Relaxed structures from a DFT study of the aqueous equilibrium [Ru(CH3N5)(OH)(H2O)4]²⁺ + CH2N5⁻ ⇌ [Ru(CH3N5)2(OH)2(H2O)2]⁺ + H2O; ligand, in any protonation state: 5-aminotetrazolate

They can include metastable forms and fragments. Learned potentials proposed many of the starting structures.

A dissolved species (2 C, 12 H, 10 N, 4 O and 1 Ru atoms, charge +1, doublet), relaxed in B3LYP-D4 in a continuum of water:
29
pbc="F F F"
Ru 0.126 1.097 -0.598
N 2.171 -0.129 1.966
C 2.1 -0.807 0.823
N 1.36 -0.486 -0.255
N 1.607 -1.413 -1.208
N 2.443 -2.279 -0.786
N 2.766 -1.929 0.477
H 1.46 0.599 2.104
H 2.66 -0.529 2.761
N -1.46 -1.028 1.688
C -1.988 -0.952 0.464
N -1.555 -0.169 -0.538
N -2.347 -0.404 -1.609
N -3.229 -1.283 -1.328
N -3.032 -1.642 -0.04
H -0.864 -0.232 1.947
H -1.971 -1.522 2.414
O 0.184 0.61 -2.699
O -1.13 2.782 -1.048
O 1.648 2.304 -0.86
O -0.047 1.402 1.339
H 3.424 -2.481 1.029
H -3.631 -2.33 0.417
H 0.637 -0.246 -2.823
H -0.71 0.487 -3.065
H -0.642 3.621 -0.997
H -1.888 2.888 -0.449
H 2.494 1.879 -0.647
H -0.586 2.189 1.518

A dissolved species (2 C, 12 H, 10 N, 4 O and 1 Ru atoms, charge +1, doublet), relaxed in B3LYP-D4 in a continuum of water:
29
pbc="F F F"
Ru -0.222 0.541 1.076
N 1.882 -1.008 -1.223
C 1.972 0.322 -1.132
N 1.283 1.111 -0.288
N 1.668 2.387 -0.522
N 2.529 2.427 -1.463
N 2.741 1.153 -1.862
H 2.58 -1.503 -1.771
H 1.511 -1.465 -0.381
N -1.263 -2.612 -0.011
C -1.622 -1.541 -0.717
N -1.301 -0.262 -0.451
N -1.898 0.512 -1.387
N -2.558 -0.208 -2.208
N -2.403 -1.492 -1.817
H -0.508 -2.465 0.67
H -1.439 -3.54 -0.383
O 0.844 1.451 2.705
O -1.136 2.441 0.652
O 0.706 -1.174 1.344
O -1.655 0.186 2.37
H 3.409 0.93 -2.601
H -2.839 -2.26 -2.33
H 0.453 1.224 3.567
H 1.777 1.183 2.768
H -1.724 2.383 -0.123
H -1.678 2.789 1.38
H 1.252 -1.15 2.146
H -2.361 -0.361 1.992

A dissolved species (2 C, 12 H, 10 N, 4 O and 1 Ru atoms, charge +1, doublet), relaxed in B3LYP-D4 in a continuum of water:
29
pbc="F F F"
Ru -0.03 -0.45 0.029
N -2.688 -0.902 -2.277
C -1.634 -1.706 -2.356
N -0.545 -1.676 -1.566
N 0.283 -2.661 -1.984
N -0.22 -3.286 -2.975
N -1.417 -2.713 -3.231
H -2.675 -0.194 -1.53
H -3.47 -1.004 -2.915
N 1.864 3.765 2.673
C 1.334 2.556 2.459
N 1.015 2.018 1.279
N 0.558 0.783 1.567
N 0.567 0.522 2.824
N 1.054 1.627 3.407
H 1.926 4.134 3.618
H 1.904 4.421 1.899
O 1.894 -1.407 -0.023
O 0.901 0.99 -1.277
O -0.672 -1.788 1.289
O -1.73 0.512 -0.14
H -2.015 -3.047 -3.988
H 1.163 1.682 4.42
H 1.855 -2.195 -0.601
H 2.234 -1.707 0.836
H 0.365 1.269 -2.038
H 1.069 1.792 -0.737
H -1.056 -2.539 0.808
H -1.831 1.204 0.531

A dissolved species (2 C, 12 H, 10 N, 4 O and 1 Ru atoms, charge +1, doublet), relaxed in B3LYP-D4 in a continuum of water:
29
pbc="F F F"
Ru -0.048 -0.432 -0.063
N -2.871 -1.365 -1.978
C -1.691 -1.895 -2.292
N -0.517 -1.642 -1.688
N 0.421 -2.404 -2.292
N -0.096 -3.102 -3.227
N -1.414 -2.805 -3.251
H -2.852 -0.586 -1.307
H -3.679 -1.531 -2.569
N 2.067 3.517 2.82
C 1.363 2.423 2.513
N 1.235 1.866 1.305
N 0.473 0.774 1.503
N 0.118 0.618 2.728
N 0.672 1.648 3.385
H 1.977 3.939 3.74
H 2.433 4.088 2.064
O 1.892 -1.369 -0.084
O 0.878 1.031 -1.352
O -0.69 -1.857 1.1
O -1.775 0.476 -0.237
H -2.044 -3.24 -3.926
H 0.543 1.759 4.392
H 2.653 -0.768 -0.017
H 2.005 -1.871 -0.914
H 0.307 1.4 -2.047
H 1.168 1.782 -0.794
H -0.616 -1.593 2.031
H -1.912 1.14 0.456

A dissolved species (2 C, 12 H, 10 N, 4 O and 1 Ru atoms, charge +1, doublet), relaxed in B3LYP-D4 in a continuum of water:
29
pbc="F F F"
Ru -0.094 -1.107 -0.459
N 3.724 1.989 -2.388
C 2.592 1.609 -1.727
N 2.159 0.352 -1.608
N 0.993 0.489 -0.948
N 0.734 1.743 -0.679
N 1.721 2.481 -1.157
H 4.089 2.907 -2.147
H 4.437 1.274 -2.507
N -2.826 1.59 3.194
C -2.507 1.041 2.019
N -1.439 0.286 1.749
N -1.536 0.002 0.437
N -2.571 0.513 -0.12
N -3.199 1.177 0.86
H -3.731 2.033 3.324
H -2.296 1.324 4.018
O -1.109 -2.884 0.16
O 0.866 -1.17 1.446
O 1.45 -2.238 -1.409
O -1.057 -1.129 -2.126
H 2.112 -1.549 -1.667
H -0.485 -1.474 -2.832
H -1.474 -2.874 1.061
H 1.806 -0.926 1.491
H -4.069 1.68 0.679
H -0.581 -3.698 0.095
H 0.376 -0.584 2.062
H 1.914 -2.858 -0.821

A dissolved species (2 C, 12 H, 10 N, 4 O and 1 Ru atoms, charge +1, doublet), relaxed in B3LYP-D4 in a continuum of water:
29
pbc="F F F"
Ru 0.363 1.128 0.435
N -2.649 -0.393 -3.618
C -2.266 -0.013 -2.371
N -1.005 0.163 -1.97
N -1.145 0.589 -0.704
N -2.412 0.671 -0.353
N -3.147 0.297 -1.375
H -3.596 -0.748 -3.716
H -1.95 -0.847 -4.199
N 2.044 -3.803 1.286
C 1.365 -2.632 1.413
N 1.432 -1.605 0.564
N 0.646 -0.683 1.142
N 0.133 -1.117 2.275
N 0.562 -2.341 2.478
H 2.396 -4.037 0.362
H 1.706 -4.588 1.836
O 0.18 3.116 -0.262
O -0.938 1.582 2.037
O 1.989 1.837 1.585
O 1.643 0.642 -1.17
H 0.222 3.245 -1.225
H -0.596 3.613 0.05
H -0.898 0.843 2.677
H -1.858 1.576 1.708
H 2.848 1.402 1.444
H 1.855 1.878 2.548
H 2.031 -0.233 -0.95
H 1.045 0.454 -1.928

A dissolved species (2 C, 12 H, 10 N, 4 O and 1 Ru atoms, charge +1, doublet), relaxed in B3LYP-D4 in a continuum of water:
29
pbc="F F F"
Ru 0.006 0.577 -1.342
N -2.033 0.788 3.636
C -1.863 1.039 2.33
N -0.957 0.455 1.523
N -1.093 1.018 0.308
N -2.03 1.901 0.371
N -2.538 1.95 1.603
H -2.852 1.178 4.093
H -1.612 -0.04 4.047
N 2.279 -2.893 2.039
C 2.013 -2.158 0.923
N 1.065 -1.219 0.831
N 1.133 -0.827 -0.45
N 2.064 -1.481 -1.096
N 2.641 -2.331 -0.267
H 3.189 -3.345 2.068
H 1.977 -2.496 2.925
O 1.208 2.006 -0.896
O -1.275 1.919 -2.384
O 1.099 0.109 -3.106
O -1.385 -0.955 -1.851
H -0.22 -0.288 1.634
H 2.052 1.906 -1.369
H -0.828 2.575 -2.946
H -1.837 2.421 -1.761
H 1.779 -0.551 -2.843
H 1.581 0.86 -3.493
H -1.236 -1.398 -2.703
H -2.328 -0.718 -1.822

A dissolved species (2 C, 12 H, 10 N, 4 O and 1 Ru atoms, charge +1, doublet), relaxed in B3LYP-D4 in a continuum of water:
29
pbc="F F F"
Ru -0.301 0.724 0.844
N 1.163 -2.382 0.479
C 1.996 -1.313 0.798
N 1.552 -0.046 0.899
N 2.617 0.704 1.235
N 3.641 -0.08 1.357
N 3.293 -1.355 1.086
H 0.848 -2.346 -0.495
H 1.618 -3.28 0.646
N -1.77 -1.284 -1.731
C -0.962 -0.286 -2.062
N -0.314 0.552 -1.227
N 0.376 1.432 -1.997
N 0.199 1.183 -3.231
N -0.628 0.116 -3.306
H -2.191 -1.868 -2.447
H -1.909 -1.502 -0.745
O -1.202 -1.176 1.131
O 0.613 2.621 0.649
O -0.386 0.92 2.776
O -2.247 1.573 0.647
H -0.918 -0.269 -4.206
H -1.617 -1.246 2.008
H -0.478 -1.862 1.097
H 1.536 2.514 0.962
H 0.7 2.846 -0.298
H 0.119 1.692 3.081
H -2.976 1 0.938
H -2.371 2.42 1.11

A dissolved species (2 C, 12 H, 10 N, 4 O and 1 Ru atoms, charge +1, doublet), relaxed in B3LYP-D4 in a continuum of water:
29
pbc="F F F"
Ru 1.099 -0.512 -0.495
N -3.944 -2.219 0.206
C -2.902 -1.388 0.109
N -1.636 -1.712 -0.165
N -0.959 -0.551 -0.116
N -1.702 0.459 0.161
N -2.932 -0.045 0.309
H -3.827 -3.186 -0.082
H -4.887 -1.849 0.286
N 1.22 1.62 2.282
C 1.26 2.153 1.065
N 1.24 1.483 -0.103
N 1.263 2.399 -1.097
N 1.298 3.582 -0.619
N 1.298 3.46 0.727
H 1.339 2.206 3.102
H 1.295 0.595 2.335
O 0.538 0.044 -2.5
O 1.437 -0.954 1.384
O 2.977 -0.602 -1.056
O 0.911 -2.597 -1
H -3.724 0.559 0.536
H 1.326 4.28 1.334
H 0.938 -0.495 -3.202
H 0.799 0.968 -2.674
H 1.361 -1.91 1.535
H 3.408 0.265 -0.997
H 0 -2.867 -0.762
H 1.504 -3.186 -0.503

A dissolved species (2 C, 12 H, 10 N, 4 O and 1 Ru atoms, charge +1, doublet), relaxed in B3LYP-D4 in a continuum of water:
29
pbc="F F F"
Ru 0 -0.204 -0.032
N -0.967 1.727 -2.837
C -1.8 0.791 -2.395
N -1.592 -0.034 -1.352
N -2.677 -0.835 -1.25
N -3.532 -0.559 -2.155
N -3.012 0.453 -2.886
H -1.226 2.329 -3.611
H -0.094 1.859 -2.307
N 0.95 0.752 3.243
C 1.793 0.017 2.527
N 1.593 -0.438 1.276
N 2.691 -1.146 0.924
N 3.545 -1.157 1.871
N 3.013 -0.44 2.886
H 1.198 1.071 4.173
H 0.067 1.023 2.788
O 1.011 -1.587 -1.329
O -0.957 0.889 1.28
O -0.969 -1.963 0.731
O 0.924 1.285 -0.906
H -3.519 0.851 -3.678
H 3.518 -0.303 3.762
H 1.93 -1.719 -1.027
H 1.058 -1.324 -2.263
H -1.804 1.205 0.93
H -1.888 -2.009 0.403
H -1.015 -2.025 1.7
H 1.762 1.491 -0.464

A dissolved species with 12 outer waters (2 C, 36 H, 10 N, 16 O and 1 Ru atoms, charge +1, doublet), relaxed in B3LYP-D4 in a continuum of water:
65
pbc="F F F"
Ru 0.322 -1.021 -0.131
N -0.387 0.078 -3.396
C -1.411 -0.074 -2.53
N -1.333 -0.592 -1.295
N -2.588 -0.647 -0.806
N -3.417 -0.19 -1.669
N -2.711 0.17 -2.758
H -0.551 0.712 -4.176
H 0.519 0.189 -2.927
N 1.235 -0.897 3.267
C 2.184 -1.193 2.348
N 1.985 -1.4 1.041
N 3.17 -1.784 0.515
N 4.072 -1.808 1.424
N 3.483 -1.447 2.58
H 1.578 -0.498 4.139
H 0.428 -0.409 2.856
O 1.056 -2.555 -1.383
O -0.3 0.267 1.229
O -0.871 -2.568 0.746
O 1.316 0.338 -1.145
H -3.121 0.739 -3.545
H 4.008 -1.239 3.465
H 2.025 -2.601 -1.413
H 0.694 -2.682 -2.31
H -1.087 0.783 0.966
H -1.781 -2.26 0.896
H -0.56 -2.968 1.613
H 2.185 0.552 -0.751
O 2.924 1.824 4.355
H 2.298 2.05 5.06
H 2.396 1.865 3.522
O -2.221 2.281 0.574
H -2.215 2.975 1.25
H -3.151 2.245 0.243
O -0.145 2.666 -1.267
H -0.887 2.53 -0.638
H 0.398 1.839 -1.21
O 1.541 2.051 1.962
H 0.82 1.419 1.669
H 1.198 2.941 1.793
O -1.119 3.283 -3.739
H -1.111 4.251 -3.764
H -0.781 3.041 -2.835
O -3.313 1.969 -4.683
H -4.119 2.489 -4.538
H -2.569 2.542 -4.362
O 3.602 1.41 0.258
H 3.897 2.222 -0.18
H 2.905 1.706 0.892
O -4.777 2.068 -0.482
H -4.621 1.204 -0.914
H -5.471 1.9 0.174
O -0.165 -2.941 -3.677
H -0.959 -3.218 -3.159
H -0.33 -2.016 -3.937
O -2.016 -3.828 -1.829
H -2.89 -3.408 -1.809
H -1.587 -3.534 -1.005
O 4.491 -0.381 4.863
H 4.21 -0.787 5.697
H 3.916 0.419 4.753
O 0.013 -3.542 3.04
H -0.691 -3.806 3.652
H 0.391 -2.72 3.419

A dissolved species with 12 outer waters (2 C, 36 H, 10 N, 16 O and 1 Ru atoms, charge +1, doublet), relaxed in B3LYP-D4 in a continuum of water:
65
pbc="F F F"
Ru -0.252 0.394 0.758
N 0.034 -3.016 1.214
C 1.13 -2.243 1.538
N 1.22 -0.914 1.319
N 2.422 -0.544 1.811
N 3.006 -1.579 2.316
N 2.23 -2.664 2.164
H -0.199 -2.986 0.22
H 0.117 -3.993 1.527
N -2.524 -1.366 -1.269
C -1.308 -1.121 -1.755
N -0.295 -0.483 -1.13
N 0.73 -0.421 -2.014
N 0.407 -0.977 -3.114
N -0.857 -1.423 -2.987
H -3.157 -1.962 -1.794
H -2.664 -1.252 -0.264
O -1.745 -0.96 1.445
O 1.093 1.882 0.128
O -0.313 1.205 2.546
O -1.778 1.657 0.086
H -1.351 -1.917 -3.773
H -2.152 -0.636 2.29
H -1.339 -1.849 1.611
H 2.068 1.703 0.13
H 0.862 2.307 -0.757
H 0.226 2.009 2.635
H -2.665 1.532 0.54
H -1.562 2.638 0.125
O 3.401 0.58 -2.19
H 2.495 0.228 -2.038
H 3.676 0.903 -1.308
O -1.891 1.789 -2.75
H -2.59 2.391 -3.044
H -2.034 1.686 -1.785
O 0.255 -5.858 2.072
H 1.167 -5.751 2.44
H -0.303 -6.049 2.84
O -4.074 1.401 1.373
H -3.733 1.075 2.238
H -4.618 0.678 1.026
O -1.145 4.236 0.012
H -0.514 4.339 0.758
H -0.567 4.139 -0.771
O 3.734 1.431 0.451
H 4.143 2.153 0.951
H 3.422 0.762 1.113
O -2.099 -2.702 -5.057
H -2.925 -2.28 -5.341
H -2.346 -3.62 -4.859
O 0.435 3.114 -2.088
H -0.332 2.644 -2.492
H 1.19 3.041 -2.724
O 2.616 2.73 -3.682
H 3.274 3.439 -3.627
H 2.996 1.977 -3.159
O -2.618 0.496 3.514
H -1.717 0.903 3.35
H -2.671 0.264 4.452
O 2.818 -5.265 2.889
H 2.965 -5.298 3.846
H 2.67 -4.301 2.679
O 0.831 3.93 1.969
H 1.109 3.266 1.299
H 1.598 4.508 2.098
